Relaxed surfaces of TiNb3O6 (R-3)

Miller indices refer to the conventional cell with roughly a = 8.0 Å, c = 14.5 Å. A slab's termination, or an adsorbate's site, needn't be the most stable one. Unless it was free, the lattice is the bulk crystal's, which may come from another functional.

A (10-11) slab (12 Nb, 24 O and 4 Ti atoms), relaxed in r2SCAN+rVV10+U:
40
Lattice="6.6224 0 0 -1.8953 6.3454 0 0 0 26.2733" pbc="T T F"
O 0.655 4.778 7.447
O 3.376 3.406 7.915
Nb 1.313 3.113 8.199
O -0.591 2.367 8.442
Ti 4.258 1.843 8.628
O 2.262 1.299 8.836
O 2.635 6.333 8.922
Nb 0.708 5.538 9.234
Nb 3.246 4.537 9.68
O -1.243 5.095 9.827
O 4.093 2.602 10.343
Nb -0.395 3.222 10.393
Nb 2.081 2.14 10.803
O 0.179 1.394 11.117
O 2.461 0.058 11.314
O 3.445 5.319 11.618
Ti -1.416 5.983 11.729
Nb 1.53 4.66 11.856
O -0.513 4.156 12.228
O 2.233 2.857 12.696
O -1.297 6.313 13.578
O 1.45 5.013 14.046
Nb -0.594 4.51 14.417
Ti 2.353 3.186 14.545
O 4.114 3.85 14.655
O 0.371 2.766 14.959
O 2.653 1.43 15.156
Nb 0.751 0.683 15.47
O 5.361 0.222 15.931
Nb 1.332 5.948 15.88
O 2.179 4.074 16.446
Nb 4.313 4.633 16.593
Nb 0.228 3.631 17.039
O 0.57 1.525 17.437
O 4.924 2.836 17.351
Ti 5.196 0.981 17.645
O 3.423 0.457 17.831
Nb -0.376 6.056 18.075
O 4.183 5.763 18.358
O 0.281 4.392 18.826

A (3-1-21) slab (30 Nb, 60 O and 10 Ti atoms), relaxed in r2SCAN+rVV10+U:
100
Lattice="6.6224 0 0 0.9366 15.4 0 0 0 30.6674" pbc="T T F"
O 0.584 4.583 7.504
O 2.533 6.588 8.314
O 3.383 3.519 8.462
Nb 1.317 3.385 8.817
Nb 0.723 6.025 8.81
O 6.046 2.75 9.36
Nb 3.213 5.318 9.571
O 5.336 5.789 9.568
Ti 4.251 2.374 9.731
O 3.471 14.172 10.041
O 2.26 1.954 10.151
O 7.013 7.567 10.361
O 4.522 0.775 10.756
Nb 6.227 4.287 10.777
O 4.121 3.703 11.027
O 6.203 13.101 11.012
O 3.436 6.798 11.062
Ti 5.308 7.187 11.086
Nb 2.6 0.193 11.368
Nb 4.137 12.955 11.392
Nb 1.537 6.247 11.549
Nb 2.096 3.517 11.601
O 2.239 12.36 11.921
O 0.65 0.016 12.097
O 0.194 2.949 12.199
O 6.081 5.864 12.175
Nb 6.074 14.857 12.175
Ti 7.087 11.969 12.282
O 5.297 8.446 12.492
O 5.082 11.545 12.705
O 2.462 1.809 12.93
O 2.223 4.93 13.062
O 0.71 10.367 13.286
O 1.455 7.441 13.442
Nb 2.436 13.93 13.368
Ti 0.486 1.598 13.475
O 5.342 0.944 13.638
O 6.924 13.339 13.558
Nb 6.034 7.128 14.001
Nb 5.426 9.826 13.97
Nb 3.428 0.434 14.127
Nb 4.913 13.112 14.165
O 4.122 6.591 14.48
Ti 2.365 5.959 14.614
O 1.384 0.119 14.67
Nb 1.361 9.054 14.725
O 3.487 9.604 14.657
O 3.022 12.542 14.769
O 0.596 2.631 15.045
O 0.358 5.769 15.214
O 5.305 11.377 15.454
O 5.068 14.515 15.622
O 2.642 4.604 15.899
Nb 4.303 8.092 15.943
O 3.343 1.626 15.998
O 2.177 7.541 16.011
Ti 3.299 11.186 16.054
O 1.541 10.554 16.187
Nb 1.299 1.311 16.541
Nb 0.751 4.034 16.503
Nb 6.861 7.319 16.698
Nb 6.252 10.018 16.667
O 6.008 0.801 17.03
O 5.362 3.806 17.11
Ti 4.241 0.147 17.192
O 4.209 9.704 17.226
Nb 3.228 3.215 17.3
O 4.954 6.779 17.382
O 3.441 12.215 17.605
O 3.202 15.336 17.737
O 0.582 5.601 17.963
O 6.989 8.7 18.175
Ti 5.199 5.176 18.385
Nb 6.212 2.288 18.492
O 6.205 11.281 18.492
O 5.47 14.196 18.469
O 4.077 1.729 18.571
O 3.424 4.785 18.747
Nb 4.126 10.898 19.119
Nb 3.568 13.629 19.066
Nb 2.127 1.553 19.299
Nb 1.527 4.19 19.276
Ti 6.979 9.958 19.581
O 2.228 10.347 19.606
O 1.543 13.442 19.64
O 6.083 4.044 19.655
O 0.205 0.97 19.911
Nb 6.059 12.858 19.89
O 5.273 9.578 20.306
O 3.404 15.191 20.516
O 2.192 2.974 20.626
Ti 1.413 14.772 20.936
O 6.951 11.357 21.1
Nb 2.451 11.828 21.096
O 6.24 14.395 21.307
Nb 4.941 11.12 21.857
Nb 4.346 13.76 21.851
O 2.281 13.626 22.206
O 3.131 10.557 22.353
O 5.08 12.563 23.163

A (21-31) slab (30 Nb, 60 O and 10 Ti atoms), relaxed in r2SCAN+rVV10+U:
100
Lattice="6.6224 0 0 -0.9366 15.4 0 0 0 30.2251" pbc="T T F"
O 1.58 10.017 7.442
O -0.371 12.15 7.747
Nb -0.234 10.242 8.16
O 6.06 8.145 8.733
O 4.386 10.079 8.94
O 2.436 12.6 9.101
Nb 2.265 10.475 9.161
Ti 4.361 8.078 9.547
Nb 0.367 12.528 9.475
O 2.489 8.46 9.713
O 6.282 4.168 10.004
O 4.326 6.309 10.156
O 5.102 12.811 10.272
Nb 0.592 8.683 10.421
Nb 4.502 4.349 10.749
Nb 5.279 10.764 10.731
Ti 3.307 12.951 10.76
O 5.136 8.701 11.151
O 3.175 11.16 11.237
O 4.193 2.337 11.327
O 1.309 13.112 11.346
O 2.492 4.239 11.494
O 0.514 6.711 11.479
Nb 0.375 4.653 11.745
Nb 1.151 11.024 11.814
Ti 2.443 2.29 12.147
Nb 5.098 6.696 12.104
O 0.584 2.624 12.305
O 1.268 9.08 12.387
O 3.559 13.862 12.441
O 5.88 11.23 12.634
O 2.463 0.505 12.709
O 3.182 6.968 12.786
Nb 5.31 2.878 13.02
Ti 1.409 7.41 13.238
Nb 3.353 4.982 13.326
Nb 1.66 13.969 13.298
O 3.217 2.912 13.74
O 1.248 5.391 13.691
O 6.024 7.293 13.848
O 1.54 11.893 13.816
O 5.236 0.916 14.038
O -0.282 13.822 14.011
Nb 4.215 14.273 14.337
Nb 5.925 5.226 14.361
Ti -0.464 11.761 14.412
Nb 3.194 0.898 14.686
O 4.402 12.246 14.861
O 6.019 3.271 14.964
O 1.685 7.954 15.028
O 4.001 5.413 15.197
O -0.334 10.096 15.261
O 1.284 1.121 15.364
Nb 2.491 12.469 15.539
Ti 6.15 1.606 15.813
Nb -0.239 8.142 15.864
Nb 0.534 14.494 15.888
O 0.45 12.451 16.187
O 5.031 14.945 16.214
O 4.146 1.474 16.409
O -0.338 6.074 16.377
O 4.438 7.976 16.534
O 2.469 10.455 16.485
Nb 2.332 8.385 16.899
Nb 3.09 14.798 16.927
Ti 4.277 5.958 16.987
Nb 0.376 10.49 17.205
O 2.504 6.399 17.439
O 3.223 12.862 17.517
O 6.428 2.137 17.591
O 4.417 4.287 17.838
O 1.19 14.905 17.784
O 5.101 10.743 17.92
Nb 0.588 6.671 18.121
Ti 3.243 11.078 18.078
Nb 4.535 2.344 18.411
Nb 5.311 8.714 18.48
O 5.172 6.656 18.746
O 3.194 9.128 18.731
O 4.376 0.255 18.879
O 1.493 11.03 18.898
O 2.511 2.207 18.988
O 0.55 4.666 19.074
Ti 2.379 0.416 19.465
Nb 0.407 2.603 19.494
Nb 1.184 9.018 19.476
Nb 5.094 4.684 19.804
O 0.584 0.556 19.953
O 1.36 7.058 20.069
O 6.026 9.2 20.221
O 3.197 4.907 20.512
Nb 5.318 0.839 20.75
Ti 1.325 5.289 20.678
O 3.249 0.767 21.124
Nb 3.421 2.892 21.064
O 1.299 3.288 21.285
O 6.248 5.222 21.492
Nb 5.92 3.125 22.065
O 6.057 1.217 22.479
O 4.106 3.35 22.783
